Relaxed structures from a DFT study of interstitial N at the 30° Shockley partial in Ge (Fd-3m)

They can include metastable forms and reference structures, such as a clean host or a free molecule. Learned potentials proposed many of the starting structures, and made any amorphous part.

The defect in the dipole's cell (Ge576N, charge -1), relaxed in r2SCAN:
577
Lattice="21.4749 -19.7064 0.976 20.3655 19.7064 -0.8394 0 0 16.0607" pbc="T T T"
Ge 12.514 9.424 -0.338
Ge 28.769 10.255 -0.275
Ge 17.226 6.142 -0.161
Ge 26.491 6.964 -0.172
Ge 19.527 9.415 -0.152
Ge 26.47 9.413 -0.191
Ge 14.854 10.236 -0.222
Ge 14.879 12.706 -0.209
Ge 17.281 3.684 -0.088
Ge 24.24 3.683 -0.059
Ge 24.187 6.138 -0.124
Ge 19.548 6.956 -0.129
Ge 21.847 10.232 -0.144
Ge 21.855 12.691 -0.122
Ge 17.218 13.523 -0.141
Ge 24.17 13.512 -0.146
Ge 17.278 15.987 -0.077
Ge 24.209 15.97 -0.086
Ge 21.939 2.858 -0.039
Ge 19.62 16.809 -0.042
Ge 19.745 -0.419 0.093
Ge 26.654 -0.412 0.107
Ge 15.203 0.404 0.076
Ge 22.042 0.402 0.078
Ge 19.888 -2.874 0.196
Ge 12.939 -0.43 0.153
Ge 12.972 -2.902 0.285
Ge 26.875 -2.864 0.282
Ge 29.324 -6.949 0.429
Ge 10.747 -6.304 0.458
Ge 31.655 -6.082 0.528
Ge 10.743 -3.897 0.456
Ge 31.65 -3.586 0.464
Ge 8.409 -7.022 0.583
Ge 6.145 -2.895 0.696
Ge 34.022 -2.825 0.836
Ge 6.21 -0.409 0.869
Ge 3.955 0.428 0.96
Ge 41.281 -0.424 1.074
Ge 38.987 0.407 1.094
Ge 34.209 -0.361 1.205
Ge 4.234 2.887 1.191
Ge 6.603 3.688 1.275
Ge 6.648 6.156 1.364
Ge 34.549 3.758 1.473
Ge 34.574 6.198 1.527
Ge 8.997 6.942 1.579
Ge 11.346 10.275 1.639
Ge 32.235 3.025 1.738
Ge 13.713 6.137 1.747
Ge 29.929 7.062 1.726
Ge 29.928 9.486 1.725
Ge 9.606 -0.655 1.786
Ge 11.436 2.81 1.752
Ge 13.755 3.671 1.833
Ge 27.651 6.168 1.836
Ge 16.042 6.957 1.827
Ge 16.031 9.421 1.799
Ge 18.359 10.238 1.849
Ge 25.314 10.227 1.827
Ge 25.315 12.677 1.843
Ge 18.46 2.859 1.946
Ge 27.687 3.715 1.905
Ge 20.714 6.134 1.891
Ge 23.027 6.953 1.885
Ge 23.003 9.407 1.862
Ge 18.376 12.7 1.869
Ge 20.703 13.518 1.892
Ge 23.079 16.806 1.944
Ge 25.399 2.87 1.962
Ge 20.772 3.678 1.958
Ge 20.757 15.977 1.957
Ge 16.29 -0.42 2.139
Ge 23.21 -0.42 2.101
Ge 30.051 -0.387 2.069
Ge 11.752 0.383 2.131
Ge 18.591 0.405 2.102
Ge 25.49 0.413 2.088
Ge 18.752 -16.831 2.164
Ge 21.075 -15.992 2.151
Ge 21.131 -13.533 2.234
Ge 21.063 -3.695 2.216
Ge 16.423 -2.877 2.227
Ge 23.373 -2.874 2.227
Ge 16.516 -12.697 2.291
Ge 23.458 -12.711 2.255
Ge 16.52 -10.246 2.325
Ge 23.477 -10.25 2.292
Ge 18.831 -9.425 2.286
Ge 25.806 -9.434 2.343
Ge 18.809 -6.97 2.278
Ge 25.795 -6.97 2.326
Ge 14.173 -6.166 2.344
Ge 21.12 -6.151 2.27
Ge 14.13 -3.712 2.291
Ge 28.078 -3.679 2.331
Ge 32.213 0.649 2.314
Ge 28.123 -6.146 2.409
Ge 9.584 -3.011 2.429
Ge 30.398 -2.816 2.409
Ge 30.492 -10.278 2.51
Ge 11.892 -9.459 2.457
Ge 11.882 -7.021 2.479
Ge 32.839 -6.944 2.567
Ge 7.256 -6.218 2.612
Ge 7.28 -3.78 2.65
Ge 35.191 -6.157 2.759
Ge 35.232 -3.688 2.826
Ge 7.588 0.376 2.791
Ge 37.606 -2.891 2.915
Ge 2.835 -0.426 2.956
Ge 0.55 0.416 2.999
Ge 37.888 -0.43 3.109
Ge 35.621 0.398 3.142
Ge 7.804 2.824 3.264
Ge 35.692 2.876 3.42
Ge 10.177 6.082 3.623
Ge 33.425 7.007 3.561
Ge 10.174 3.585 3.684
Ge 31.098 3.885 3.731
Ge 31.087 6.293 3.715
Ge 12.511 6.941 3.725
Ge 12.515 9.426 3.676
Ge 26.474 9.423 3.83
Ge 14.854 10.24 3.791
Ge 28.78 10.255 3.761
Ge 14.875 12.712 3.805
Ge 14.949 2.854 3.887
Ge 28.866 2.896 3.899
Ge 17.272 3.677 3.929
Ge 17.218 6.136 3.854
Ge 24.194 6.141 3.898
Ge 19.541 6.955 3.886
Ge 26.499 6.973 3.851
Ge 19.525 9.414 3.86
Ge 21.846 10.234 3.869
Ge 21.861 12.693 3.888
Ge 17.216 13.519 3.879
Ge 24.18 13.515 3.865
Ge 17.272 15.981 3.948
Ge 24.231 15.974 3.922
Ge 21.946 2.861 3.982
Ge 24.248 3.685 3.967
Ge 19.611 16.807 3.978
Ge 22.216 -16.819 4.149
Ge 19.785 -0.416 4.111
Ge 26.638 -0.411 4.118
Ge 15.074 0.401 4.125
Ge 22.078 0.406 4.106
Ge 28.905 0.425 4.063
Ge 17.628 -15.987 4.2
Ge 24.556 -15.988 4.181
Ge 17.593 -3.698 4.236
Ge 19.895 -2.872 4.213
Ge 12.768 -0.456 4.231
Ge 17.665 -13.53 4.278
Ge 24.617 -13.526 4.266
Ge 19.981 -12.707 4.253
Ge 26.957 -12.714 4.336
Ge 19.99 -10.247 4.29
Ge 15.364 -9.427 4.344
Ge 22.31 -9.428 4.296
Ge 15.344 -6.977 4.339
Ge 22.291 -6.97 4.287
Ge 17.649 -6.153 4.287
Ge 24.613 -6.154 4.318
Ge 24.559 -3.695 4.257
Ge 12.972 -2.904 4.308
Ge 26.874 -2.862 4.303
Ge 13.065 -10.268 4.43
Ge 26.985 -10.244 4.365
Ge 29.334 -6.946 4.442
Ge 29.325 -9.43 4.489
Ge 10.699 -6.173 4.484
Ge 31.673 -6.089 4.538
Ge 10.684 -3.71 4.489
Ge 31.685 -3.594 4.478
Ge 8.401 -7.009 4.613
Ge 6.19 -2.924 4.701
Ge 34.083 -2.856 4.84
Ge 6.413 -0.458 4.809
Ge 4.115 0.409 4.913
Ge 32.315 0.635 4.896
Ge 34.47 -0.418 5.148
Ge 41.238 -0.425 5.13
Ge 38.953 0.415 5.183
Ge 4.257 2.878 5.191
Ge 6.617 3.681 5.268
Ge 6.658 6.151 5.367
Ge 34.588 3.769 5.46
Ge 34.59 6.206 5.54
Ge 32.296 2.976 5.628
Ge 9.003 6.941 5.588
Ge 11.346 10.275 5.655
Ge 11.404 2.793 5.782
Ge 13.7 6.126 5.767
Ge 16.034 6.948 5.842
Ge 29.96 7.005 5.77
Ge 16.029 9.412 5.809
Ge 29.943 9.446 5.753
Ge 25.309 10.228 5.845
Ge 13.737 3.654 5.854
Ge 27.716 3.7 5.91
Ge 20.712 6.138 5.903
Ge 27.664 6.155 5.852
Ge 23.023 6.957 5.898
Ge 22.998 9.41 5.877
Ge 18.359 10.229 5.862
Ge 18.383 12.691 5.88
Ge 25.306 12.677 5.866
Ge 20.709 13.515 5.902
Ge 23.094 16.809 5.948
Ge 30.289 -0.354 5.977
Ge 18.459 2.862 5.959
Ge 25.422 2.865 5.981
Ge 20.768 3.682 5.971
Ge 20.769 15.974 5.963
Ge 16.317 -0.423 6.106
Ge 23.242 -0.416 6.141
Ge 18.603 0.408 6.088
Ge 25.542 0.409 6.135
Ge 18.753 -16.818 6.191
Ge 21.078 -15.986 6.175
Ge 21.068 -3.691 6.234
Ge 16.424 -2.879 6.234
Ge 23.38 -2.872 6.246
Ge 21.132 -13.526 6.254
Ge 16.53 -12.689 6.304
Ge 23.458 -12.702 6.274
Ge 16.525 -10.239 6.341
Ge 23.481 -10.24 6.308
Ge 18.836 -9.42 6.304
Ge 18.811 -6.966 6.298
Ge 25.808 -6.957 6.341
Ge 21.124 -6.147 6.289
Ge 14.134 -3.717 6.312
Ge 28.11 -3.657 6.343
Ge 11.577 0.357 6.255
Ge 11.895 -9.468 6.444
Ge 25.812 -9.424 6.36
Ge 11.884 -7.03 6.441
Ge 14.177 -6.172 6.352
Ge 28.141 -6.13 6.42
Ge 30.446 -2.797 6.412
Ge 30.494 -10.278 6.525
Ge 32.839 -6.945 6.59
Ge 7.244 -6.214 6.64
Ge 9.55 -2.999 6.579
Ge 7.254 -3.78 6.703
Ge 35.19 -6.167 6.783
Ge 35.238 -3.701 6.862
Ge 37.598 -2.89 6.942
Ge 2.927 -0.424 6.903
Ge 7.398 0.414 6.916
Ge 0.649 0.419 6.955
Ge 37.777 -0.419 7.178
Ge 35.482 0.453 7.233
Ge 9.533 -0.647 7.253
Ge 7.766 2.848 7.297
Ge 35.663 2.917 7.455
Ge 10.167 6.087 7.643
Ge 33.434 7.006 7.577
Ge 10.154 3.593 7.706
Ge 31.15 6.136 7.727
Ge 12.504 6.943 7.743
Ge 12.513 9.428 7.694
Ge 31.194 3.66 7.756
Ge 26.471 9.411 7.84
Ge 14.858 10.228 7.804
Ge 28.771 10.251 7.76
Ge 14.888 12.693 7.814
Ge 14.963 2.854 7.899
Ge 28.891 2.887 7.916
Ge 17.276 3.687 7.943
Ge 17.223 6.145 7.87
Ge 24.187 6.138 7.907
Ge 19.544 6.959 7.902
Ge 26.494 6.961 7.859
Ge 19.524 9.417 7.879
Ge 21.843 10.236 7.887
Ge 21.852 12.694 7.908
Ge 17.227 13.511 7.886
Ge 24.167 13.516 7.885
Ge 24.207 15.973 7.946
Ge 21.942 2.859 7.991
Ge 24.244 3.684 7.971
Ge 17.294 15.972 7.954
Ge 19.635 16.807 7.985
Ge 19.744 -0.418 8.126
Ge 26.819 -0.404 8.116
Ge 15.195 0.404 8.108
Ge 22.043 0.403 8.113
Ge 29.154 0.446 8.05
Ge 22.24 -16.816 8.158
Ge 17.621 -15.985 8.228
Ge 24.576 -15.987 8.185
Ge 19.888 -2.873 8.227
Ge 12.933 -0.431 8.185
Ge 17.663 -13.525 8.3
Ge 24.627 -13.525 8.274
Ge 19.981 -12.703 8.272
Ge 26.967 -12.719 8.346
Ge 19.995 -10.244 8.307
Ge 22.315 -9.423 8.313
Ge 22.302 -6.963 8.301
Ge 17.638 -6.152 8.304
Ge 24.626 -6.145 8.333
Ge 17.585 -3.695 8.251
Ge 24.578 -3.683 8.27
Ge 12.97 -2.902 8.316
Ge 26.905 -2.86 8.318
Ge 13.049 -10.253 8.446
Ge 26.99 -10.247 8.378
Ge 15.36 -9.433 8.362
Ge 15.333 -6.982 8.357
Ge 29.327 -9.428 8.503
Ge 29.335 -6.942 8.46
Ge 10.746 -6.303 8.489
Ge 10.741 -3.897 8.486
Ge 31.684 -3.582 8.505
Ge 8.409 -7.023 8.616
Ge 31.67 -6.081 8.56
Ge 6.142 -2.889 8.728
Ge 34.078 -2.851 8.868
Ge 6.209 -0.404 8.897
Ge 3.955 0.431 8.986
Ge 41.358 -0.429 9.085
Ge 39.091 0.415 9.115
Ge 34.345 -0.399 9.23
Ge 4.234 2.889 9.221
Ge 6.603 3.689 9.305
Ge 6.648 6.157 9.395
Ge 34.577 3.771 9.52
Ge 34.587 6.208 9.565
Ge 8.997 6.944 9.609
Ge 29.962 6.999 9.725
Ge 29.942 9.441 9.734
Ge 11.345 10.279 9.673
Ge 9.6 -0.653 9.82
Ge 11.434 2.811 9.783
Ge 32.306 2.938 9.827
Ge 13.711 6.138 9.778
Ge 16.029 9.423 9.833
Ge 13.753 3.672 9.864
Ge 27.712 3.696 9.921
Ge 20.712 6.136 9.919
Ge 27.667 6.15 9.854
Ge 16.04 6.959 9.86
Ge 23.025 6.955 9.912
Ge 23.001 9.409 9.891
Ge 18.359 10.236 9.882
Ge 25.312 10.227 9.855
Ge 18.376 12.697 9.905
Ge 25.313 12.678 9.873
Ge 20.702 13.518 9.925
Ge 18.457 2.861 9.974
Ge 25.419 2.863 9.977
Ge 20.769 3.68 9.984
Ge 20.757 15.977 9.993
Ge 23.079 16.808 9.977
Ge 23.257 -0.417 10.106
Ge 18.584 0.406 10.129
Ge 25.561 0.408 10.082
Ge 18.772 -16.82 10.203
Ge 21.092 -15.986 10.184
Ge 21.07 -3.691 10.243
Ge 16.285 -0.421 10.167
Ge 30.214 -0.38 10.175
Ge 11.748 0.383 10.164
Ge 21.14 -13.527 10.267
Ge 16.529 -12.689 10.328
Ge 23.466 -12.707 10.286
Ge 23.482 -10.245 10.323
Ge 18.836 -9.42 10.318
Ge 18.813 -6.966 10.308
Ge 21.126 -6.147 10.299
Ge 14.129 -3.714 10.321
Ge 16.421 -2.878 10.257
Ge 23.382 -2.871 10.253
Ge 16.526 -10.24 10.358
Ge 25.812 -9.429 10.374
Ge 25.804 -6.964 10.358
Ge 14.172 -6.169 10.374
Ge 28.134 -6.141 10.442
Ge 28.102 -3.675 10.367
Ge 30.493 -10.275 10.543
Ge 11.893 -9.463 10.485
Ge 11.88 -7.024 10.508
Ge 9.582 -3.01 10.46
Ge 30.43 -2.823 10.457
Ge 32.442 0.558 10.507
Ge 32.84 -6.937 10.61
Ge 7.253 -6.214 10.64
Ge 7.277 -3.776 10.68
Ge 35.204 -6.185 10.785
Ge 7.58 0.377 10.825
Ge 35.255 -3.73 10.862
Ge 37.627 -2.909 10.945
Ge 2.847 -0.426 10.988
Ge 0.567 0.415 11.038
Ge 35.841 0.426 11.039
Ge 38.041 -0.463 11.116
Ge 7.802 2.825 11.295
Ge 35.706 2.88 11.465
Ge 33.419 7.007 11.592
Ge 10.172 3.585 11.715
Ge 10.176 6.083 11.654
Ge 31.092 6.254 11.74
Ge 12.514 9.427 11.71
Ge 31.101 3.839 11.77
Ge 12.51 6.942 11.757
Ge 14.853 10.241 11.828
Ge 28.785 10.241 11.766
Ge 14.874 12.712 11.848
Ge 14.949 2.854 11.917
Ge 28.86 2.889 11.933
Ge 17.218 6.138 11.886
Ge 24.198 6.138 11.918
Ge 19.541 6.955 11.917
Ge 26.504 6.965 11.868
Ge 19.525 9.415 11.893
Ge 26.477 9.417 11.851
Ge 21.845 10.234 11.9
Ge 21.86 12.693 11.921
Ge 17.216 13.517 11.915
Ge 24.179 13.515 11.897
Ge 21.95 2.86 12.001
Ge 17.272 3.678 11.959
Ge 24.252 3.682 11.98
Ge 17.27 15.977 11.994
Ge 24.228 15.974 11.956
Ge 19.609 16.807 12.014
Ge 19.792 -0.416 12.125
Ge 26.669 -0.41 12.133
Ge 22.089 0.405 12.106
Ge 28.943 0.428 12.102
Ge 22.222 -16.819 12.185
Ge 17.639 -15.985 12.243
Ge 24.56 -15.987 12.214
Ge 19.896 -2.872 12.239
Ge 15.074 0.401 12.154
Ge 17.673 -13.528 12.315
Ge 24.619 -13.526 12.298
Ge 19.986 -12.704 12.286
Ge 19.993 -10.246 12.321
Ge 22.312 -9.427 12.327
Ge 22.293 -6.968 12.316
Ge 17.649 -6.153 12.317
Ge 24.615 -6.152 12.348
Ge 17.594 -3.699 12.264
Ge 24.564 -3.693 12.283
Ge 12.972 -2.904 12.337
Ge 26.879 -2.861 12.33
Ge 12.768 -0.457 12.261
N 32.894 0.23 12.294
Ge 26.959 -12.714 12.368
Ge 26.985 -10.244 12.397
Ge 15.362 -9.429 12.376
Ge 15.343 -6.978 12.369
Ge 13.061 -10.269 12.459
Ge 29.324 -9.428 12.521
Ge 29.335 -6.945 12.48
Ge 10.699 -6.175 12.512
Ge 10.684 -3.712 12.518
Ge 31.678 -3.58 12.533
Ge 8.404 -7.019 12.629
Ge 31.669 -6.076 12.584
Ge 6.187 -2.923 12.733
Ge 6.405 -0.457 12.846
Ge 34.091 -2.904 12.861
Ge 34.533 -0.474 12.85
Ge 4.105 0.408 12.957
Ge 41.251 -0.427 13.17
Ge 38.967 0.4 13.241
Ge 4.256 2.878 13.226
Ge 6.617 3.68 13.301
Ge 6.657 6.151 13.4
Ge 34.513 3.754 13.5
Ge 34.577 6.193 13.564
Ge 9.002 6.941 13.62
Ge 11.345 10.276 13.689
Ge 11.405 2.793 13.812
Ge 32.185 3.046 13.778
Ge 13.701 6.125 13.798
Ge 29.947 7.021 13.778
Ge 16.028 9.415 13.846
Ge 29.936 9.455 13.768
Ge 13.738 3.653 13.885
Ge 27.697 3.704 13.939
Ge 20.716 6.136 13.931
Ge 27.657 6.158 13.877
Ge 16.035 6.949 13.876
Ge 23.028 6.953 13.923
Ge 23.002 9.407 13.904
Ge 18.359 10.231 13.897
Ge 25.312 10.224 13.869
Ge 18.38 12.693 13.917
Ge 25.308 12.673 13.893
Ge 20.708 13.515 13.936
Ge 18.463 2.861 13.986
Ge 25.407 2.866 14.003
Ge 20.774 3.679 13.996
Ge 20.764 15.975 14
Ge 23.09 16.808 13.983
Ge 16.325 -0.423 14.132
Ge 23.221 -0.419 14.148
Ge 18.614 0.407 14.11
Ge 25.509 0.409 14.13
Ge 32.309 0.657 14.084
Ge 18.757 -16.831 14.227
Ge 21.078 -15.989 14.21
Ge 30.094 -0.321 14.15
Ge 21.131 -13.531 14.287
Ge 16.517 -12.695 14.336
Ge 23.456 -12.706 14.306
Ge 23.477 -10.245 14.339
Ge 18.832 -9.424 14.334
Ge 18.809 -6.969 14.327
Ge 21.121 -6.151 14.317
Ge 14.135 -3.716 14.341
Ge 21.065 -3.694 14.261
Ge 16.426 -2.879 14.263
Ge 23.375 -2.874 14.27
Ge 11.579 0.357 14.286
Ge 16.521 -10.244 14.372
Ge 25.807 -9.429 14.391
Ge 25.8 -6.964 14.372
Ge 14.177 -6.17 14.382
Ge 28.096 -3.666 14.372
Ge 11.892 -9.466 14.472
Ge 11.885 -7.029 14.47
Ge 28.127 -6.135 14.454
Ge 30.405 -2.765 14.454
Ge 30.493 -10.278 14.557
Ge 32.835 -6.944 14.626
Ge 9.551 -3.001 14.609
Ge 7.247 -6.222 14.662
Ge 7.256 -3.786 14.729
Ge 35.182 -6.152 14.823
Ge 35.237 -3.681 14.908
Ge 7.399 0.413 14.949
Ge 37.592 -2.861 14.973
Ge 2.907 -0.424 14.95
Ge 0.622 0.413 15.014
Ge 35.26 0.436 15.149
Ge 37.657 -0.379 15.185
Ge 9.534 -0.648 15.283
Ge 7.766 2.847 15.329
Ge 35.612 2.885 15.466
Ge 33.419 7.01 15.604
Ge 10.155 3.592 15.736
Ge 10.167 6.086 15.673
Ge 31.094 3.824 15.81
Ge 31.096 6.249 15.788
Ge 12.505 6.941 15.773
Ge 14.966 2.853 15.929
Ge 28.84 2.908 15.963
Ge 28.912 0.448 16.111
Ge 22.236 -16.821 16.193
Ge 17.584 -16.012 16.25
Ge 24.572 -15.99 16.219
Ge 17.646 -13.548 16.326
Ge 24.624 -13.529 16.306
Ge 19.966 -12.716 16.301
Ge 19.986 -10.255 16.336
Ge 22.306 -9.432 16.343
Ge 22.291 -6.973 16.332
Ge 17.638 -6.151 16.334
Ge 17.586 -3.695 16.281
Ge 24.558 -3.695 16.3
Ge 26.964 -12.723 16.377
Ge 26.985 -10.251 16.408
Ge 15.357 -9.43 16.391
Ge 15.332 -6.98 16.387
Ge 24.612 -6.155 16.363
Ge 13.047 -10.249 16.476
Ge 29.321 -9.433 16.534
